Relaxed crystal structures

NaLi2H3 (P-3m1), relaxed in r2SCAN:
{"group": "P-3m1", "cell": {"a": 3.038, "c": 7.467}, "sites": [["Na", "1a", 0, 0, 0], ["H", "2d", "1/3", "2/3", 0.1939], ["Li", "2d", "2/3", "1/3", 0.3465], ["H", "1b", 0, 0, 0.5]]}

NaLi2H3 (Immm), relaxed in r2SCAN:
{"group": "Immm", "cell": {"a": 3.016, "b": 4.363, "c": 9.172}, "sites": [["Na", "2a", 0, 0, 0], ["Li", "4i", 0, 0, 0.327], ["H", "2d", 0.5, 0, 0.5], ["H", "4j", 0.5, 0, 0.1865]]}

NaLi2H3 (Immm), relaxed in r2SCAN:
{"group": "Immm", "cell": {"a": 3.131, "b": 3.958, "c": 9.903}, "sites": [["Na", "2a", 0, 0, 0], ["Li", "4i", 0, 0, 0.3105], ["H", "2c", 0.5, 0.5, 0], ["H", "4j", 0.5, 0, 0.2013]]}

NaLi2H3 (Immm), relaxed in r2SCANh:
{"group": "Immm", "cell": {"a": 3.13, "b": 3.958, "c": 9.903}, "sites": [["Na", "2a", 0, 0, 0], ["Li", "4i", 0, 0, 0.3105], ["H", "2c", 0.5, 0.5, 0], ["H", "4j", 0.5, 0, 0.2013]]}

NaLi2H3 (P-3m1), relaxed in r2SCANh:
{"group": "P-3m1", "cell": {"a": 3.034, "c": 7.459}, "sites": [["Na", "1a", 0, 0, 0], ["H", "2d", "1/3", "2/3", 0.1938], ["Li", "2d", "2/3", "1/3", 0.3465], ["H", "1b", 0, 0, 0.5]]}

NaBH4 (F-43m), relaxed in r2SCAN:
{"group": "F-43m", "cell": {"a": 6.046}, "sites": [["Na", "4a", 0, 0, 0], ["B", "4b", 0.5, 0.5, 0.5], ["H", "16e", 0.3839, 0.3839, 0.3839]]}

NaLi2H3 (C2/m), relaxed in r2SCAN:
{"group": "C2/m", "cell": {"a": 5.278, "b": 9.186, "c": 5.257, "beta": 109.28}, "sites": [["Na", "4g", 0, 0.1678, 0], ["Li", "2b", 0, 0.5, 0], ["Li", "2c", 0, 0, 0.5], ["Li", "4h", 0, 0.3438, 0.5], ["H", "4i", 0.276, 0, 0.263], ["H", "8j", 0.2457, 0.3444, 0.2716]]}

NaLi2H3 (Cmc21), relaxed in r2SCAN:
{"group": "Cmc2_1", "cell": {"a": 10.023, "b": 5.667, "c": 4.958}, "sites": [["Na", "4a", 0, 0.1913, 0.5], ["Li", "8b", 0.1762, 0.3374, 0.0236], ["H", "8b", 0.1927, 0.3591, 0.3955], ["H", "4a", 0, 0.214, 0.9718]]}
